Relaxed structures: Fd-3m Si(100) on P21/c SrNb2O6(010)

6 cells of Si(100) on 1 of SrNb2O6(010), with [011] along [100]; the film is strained by +0.1% and −4.5% in the plane and +1.9% along its normal. The learned potential PET-MAD placed the film on the substrate, for up to three pairs of terminations. DFT then relaxed up to 6 Å on each side of the interface, with the rest of the substrate held and the rest of the film rigid, and the same atoms of each slab alone.

The interface (H12Nb28O84Si102Sr14), relaxed in r2SCAN+rVV10:
240
Lattice="7.6884 0 0 0.068 11.0025 0 0 0 57.6" pbc="T T F"
O 0.099 0.201 6.902
O 3.734 0.201 6.906
O 5.832 9.204 7.248
O 0.255 3.302 7.349
O 3.609 3.3 7.336
O 1.987 9.255 7.79
Nb 4.014 9.541 7.899
Nb 7.737 9.536 7.904
Nb 0.029 1.71 8.119
Nb 3.827 1.713 8.116
Sr 5.801 6.055 8.126
O 5.772 1.583 8.228
Sr 1.95 4.874 8.367
O 1.931 1.407 8.709
O 4.091 7.686 8.696
O 7.527 7.682 8.692
O 4.181 10.475 9.426
O 7.539 10.477 9.424
O 4.127 5.146 9.585
O 7.457 5.14 9.593
O 4.099 2.285 10.115
O 7.466 2.269 10.123
O 1.95 6.826 10.083
Nb 3.752 7.103 10.616
Nb 7.729 7.112 10.637
O 1.949 3.935 10.705
Sr 2.001 10.733 10.681
O 5.804 7.087 10.802
Sr 5.778 0.515 11.005
Nb 0.078 3.896 11.011
Nb 4.008 3.913 11.038
O 5.802 4.04 11.63
O 0.438 8.676 11.602
O 3.497 8.668 11.619
O 0.259 5.815 12.051
O 3.66 5.803 12.051
O 0.265 0.287 12.418
O 3.586 0.286 12.413
O 5.842 9.581 12.845
O 0.396 3.179 12.886
O 3.467 3.17 12.856
Sr 5.804 5.926 13.443
Nb 4.077 9.429 13.448
O 5.764 1.617 13.455
Nb 0.148 9.415 13.487
Nb 3.679 1.573 13.833
Nb 7.609 1.587 13.794
Sr 1.952 5.076 13.838
O 1.992 9.386 13.825
O 1.915 1.422 14.436
O 4.289 7.832 14.425
O 7.36 7.824 14.396
O 4.171 10.717 14.868
O 7.491 10.716 14.863
O 4.137 5.216 15.206
O 7.457 5.214 15.212
O 4.255 2.331 15.65
O 1.949 6.923 15.638
O 7.326 2.322 15.679
O 1.958 3.885 16.249
Nb 3.713 7.074 16.241
Sr 1.986 10.578 16.236
Nb 7.643 7.088 16.28
Sr 5.77 0.425 16.632
Nb 0.114 3.914 16.587
Nb 4.043 3.928 16.627
O 5.798 7.118 16.619
O 5.808 4.079 17.229
O 0.43 8.68 17.189
O 3.501 8.671 17.218
O 0.299 5.788 17.656
O 3.62 5.787 17.661
O 0.265 0.287 18.005
O 3.586 0.286 17.999
O 3.467 3.17 18.443
O 5.842 9.581 18.431
O 0.396 3.179 18.472
O 5.764 1.617 19.042
Sr 5.804 5.926 19.029
Nb 4.077 9.429 19.034
Nb 0.148 9.415 19.074
Nb 3.679 1.573 19.42
Nb 7.609 1.587 19.38
Sr 1.952 5.076 19.425
O 1.992 9.386 19.412
O 1.915 1.422 20.022
O 4.289 7.832 20.011
O 7.36 7.824 19.982
O 7.491 10.716 20.449
O 4.171 10.717 20.454
O 4.133 5.259 20.782
O 7.462 5.258 20.776
O 4.279 2.282 21.238
O 7.307 2.276 21.272
O 1.96 7.022 21.311
O 1.952 3.901 21.756
Nb 0.056 7.066 21.825
Nb 3.838 7.051 21.828
Sr 1.986 10.575 21.831
Nb 0.036 3.907 22.112
Nb 3.965 3.899 22.141
O 5.808 7.098 22.23
Sr 5.756 0.369 22.295
O 5.805 4.099 22.737
O 3.613 8.709 22.847
O 0.34 8.702 22.856
O 0.313 5.779 23.268
O 3.614 5.778 23.285
O 0.259 0.251 23.699
O 3.595 0.261 23.706
O 0.437 3.181 23.944
O 3.442 3.153 23.911
O 5.833 9.525 24.328
Sr 5.813 5.94 24.467
Nb 0.09 9.409 24.636
Nb 3.882 9.422 24.616
O 5.781 1.713 24.775
Sr 1.959 4.896 24.93
Nb 7.667 1.703 24.995
O 1.985 9.303 24.991
Nb 3.688 1.697 25.082
O 1.913 1.78 25.694
O 4.192 7.727 25.745
O 7.458 7.717 25.756
O 4.087 10.861 26.118
O 7.58 10.876 26.119
Si 4.534 3.526 27.151
Si 7.001 3.519 27.16
Si 4.595 7.406 27.347
Si 7.029 7.398 27.354
Si 4.637 10.926 27.693
Si 7.024 10.924 27.692
Si 3.945 5.42 28.469
Si 7.635 5.404 28.476
Si 3.935 1.881 28.738
Si 7.581 1.872 28.749
Si 3.959 9.067 28.841
Si 7.674 9.058 28.844
Si 1.948 5.444 29.834
Si 1.917 1.827 29.97
Si 5.787 5.483 29.981
Si 1.973 9.094 30.066
Si 5.757 1.824 30.194
Si 5.815 9.09 30.244
Si 1.931 3.662 31.399
Si 1.954 7.221 31.414
Si 1.977 10.986 31.425
Si 5.774 3.696 31.496
Si 5.799 7.218 31.524
Si 5.82 10.977 31.542
Si 3.853 3.628 32.819
Si 7.697 3.628 32.819
Si 3.876 7.295 32.819
Si 7.72 7.295 32.819
Si 3.898 10.963 32.819
Si 7.743 10.963 32.819
Si 3.842 1.794 34.238
Si 7.686 1.794 34.238
Si 3.865 5.462 34.238
Si 7.709 5.462 34.238
Si 3.887 9.129 34.238
Si 7.731 9.129 34.238
Si 1.919 1.794 35.587
Si 5.764 1.794 35.587
Si 1.942 5.461 35.587
Si 5.786 5.461 35.587
Si 1.965 9.129 35.587
Si 5.809 9.129 35.587
Si 1.931 3.628 37.006
Si 5.775 3.628 37.006
Si 1.954 7.295 37.006
Si 5.798 7.295 37.006
Si 1.977 10.963 37.006
Si 5.821 10.963 37.006
Si 3.853 3.628 38.355
Si 7.697 3.628 38.355
Si 3.876 7.295 38.355
Si 7.72 7.295 38.355
Si 3.898 10.963 38.355
Si 7.743 10.963 38.355
Si 3.842 1.794 39.774
Si 7.686 1.794 39.774
Si 3.865 5.462 39.774
Si 7.709 5.462 39.774
Si 3.887 9.129 39.774
Si 7.731 9.129 39.774
Si 1.919 1.794 41.124
Si 5.764 1.794 41.124
Si 1.942 5.461 41.124
Si 5.786 5.461 41.124
Si 1.965 9.129 41.124
Si 5.809 9.129 41.124
Si 1.931 3.628 42.543
Si 5.775 3.628 42.543
Si 1.954 7.295 42.543
Si 5.798 7.295 42.543
Si 1.977 10.963 42.543
Si 5.821 10.963 42.543
Si 3.853 3.628 43.892
Si 7.697 3.628 43.892
Si 3.876 7.295 43.892
Si 7.72 7.295 43.892
Si 3.898 10.963 43.892
Si 7.743 10.963 43.892
Si 3.844 1.795 45.306
Si 7.688 1.795 45.306
Si 3.867 5.463 45.306
Si 7.711 5.463 45.306
Si 3.889 9.13 45.306
Si 7.733 9.13 45.306
Si 1.922 1.772 46.652
Si 5.766 1.772 46.652
Si 1.944 5.44 46.652
Si 5.789 5.44 46.652
Si 1.967 9.107 46.652
Si 5.811 9.107 46.652
Si 1.931 3.604 48.067
Si 5.775 3.604 48.067
Si 1.954 7.271 48.067
Si 5.798 7.271 48.067
Si 1.976 10.939 48.067
Si 5.82 10.939 48.067
Si 3.83 0.257 49.35
Si 7.675 0.257 49.35
Si 3.853 3.925 49.35
Si 7.697 3.925 49.35
Si 3.876 7.592 49.35
Si 7.72 7.592 49.35
H 3.825 1.74 49.499
H 7.669 1.74 49.499
H 3.847 5.408 49.499
H 7.691 5.408 49.499
H 3.87 9.075 49.499
H 7.714 9.075 49.499
H 3.861 3.469 50.763
H 7.705 3.469 50.763
H 3.883 7.136 50.763
H 7.727 7.136 50.763
H 3.906 10.804 50.763
H 7.75 10.804 50.763

The strained slab of Fd-3m Si(100) alone (H12Si102), relaxed in r2SCAN+rVV10:
114
Lattice="7.6884 0 0 0.068 11.0025 0 0 0 38.4" pbc="T T F"
Si 4.43 0.009 7.356
Si 7.188 3.726 7.371
Si 7.209 7.313 7.374
Si 6.65 0.02 8.155
Si 4.986 3.651 8.158
Si 5.008 7.366 8.164
Si 3.927 1.741 8.874
Si 7.608 1.969 8.894
Si 7.589 5.517 8.878
Si 7.647 9.064 8.906
Si 3.976 9.288 8.887
Si 3.931 5.513 8.995
Si 1.925 1.855 10.182
Si 1.886 5.518 10.206
Si 1.969 9.18 10.186
Si 5.764 1.858 10.398
Si 5.856 5.519 10.439
Si 5.809 9.18 10.408
Si 1.893 0.018 11.65
Si 1.925 3.68 11.662
Si 1.948 7.354 11.663
Si 5.732 0.02 11.79
Si 5.766 3.679 11.806
Si 5.789 7.357 11.809
Si 3.819 0.018 13.084
Si 7.663 0.018 13.084
Si 3.842 3.686 13.084
Si 7.686 3.686 13.084
Si 3.865 7.353 13.084
Si 7.709 7.353 13.084
Si 3.831 1.852 14.504
Si 7.675 1.852 14.504
Si 3.854 5.52 14.504
Si 7.698 5.52 14.504
Si 3.876 9.187 14.504
Si 7.72 9.187 14.504
Si 1.908 1.852 15.853
Si 5.753 1.852 15.853
Si 1.931 5.519 15.853
Si 5.775 5.519 15.853
Si 1.954 9.187 15.853
Si 5.798 9.187 15.853
Si 1.897 0.018 17.272
Si 5.742 0.018 17.272
Si 1.92 3.686 17.272
Si 5.764 3.686 17.272
Si 1.943 7.353 17.272
Si 5.787 7.353 17.272
Si 3.819 0.018 18.621
Si 7.663 0.018 18.621
Si 3.842 3.686 18.621
Si 7.686 3.686 18.621
Si 3.865 7.353 18.621
Si 7.709 7.353 18.621
Si 3.831 1.852 20.04
Si 7.675 1.852 20.04
Si 3.854 5.52 20.04
Si 7.698 5.52 20.04
Si 3.876 9.187 20.04
Si 7.72 9.187 20.04
Si 1.908 1.852 21.39
Si 5.753 1.852 21.39
Si 1.931 5.519 21.39
Si 5.775 5.519 21.39
Si 1.954 9.187 21.39
Si 5.798 9.187 21.39
Si 1.897 0.018 22.809
Si 5.742 0.018 22.809
Si 1.92 3.686 22.809
Si 5.764 3.686 22.809
Si 1.943 7.353 22.809
Si 5.787 7.353 22.809
Si 3.819 0.018 24.158
Si 7.663 0.018 24.158
Si 3.842 3.686 24.158
Si 7.686 3.686 24.158
Si 3.865 7.353 24.158
Si 7.709 7.353 24.158
Si 3.833 1.853 25.572
Si 7.677 1.853 25.572
Si 3.855 5.521 25.572
Si 7.7 5.521 25.572
Si 3.878 9.188 25.572
Si 7.722 9.188 25.572
Si 1.911 1.83 26.918
Si 5.755 1.83 26.918
Si 1.933 5.498 26.918
Si 5.777 5.498 26.918
Si 1.956 9.165 26.918
Si 5.8 9.165 26.918
Si 1.92 3.662 28.333
Si 5.764 3.662 28.333
Si 1.942 7.329 28.333
Si 5.787 7.329 28.333
Si 1.965 10.997 28.333
Si 5.809 10.997 28.333
Si 3.819 0.315 29.616
Si 7.663 0.315 29.616
Si 3.842 3.983 29.616
Si 7.686 3.983 29.616
Si 3.865 7.65 29.616
Si 7.709 7.65 29.616
H 3.814 1.798 29.765
H 7.658 1.798 29.765
H 3.836 5.466 29.765
H 7.68 5.466 29.765
H 3.859 9.133 29.765
H 7.703 9.133 29.765
H 3.849 3.527 31.029
H 7.694 3.527 31.029
H 3.872 7.194 31.029
H 7.716 7.194 31.029
H 3.895 10.862 31.029
H 7.739 10.862 31.029
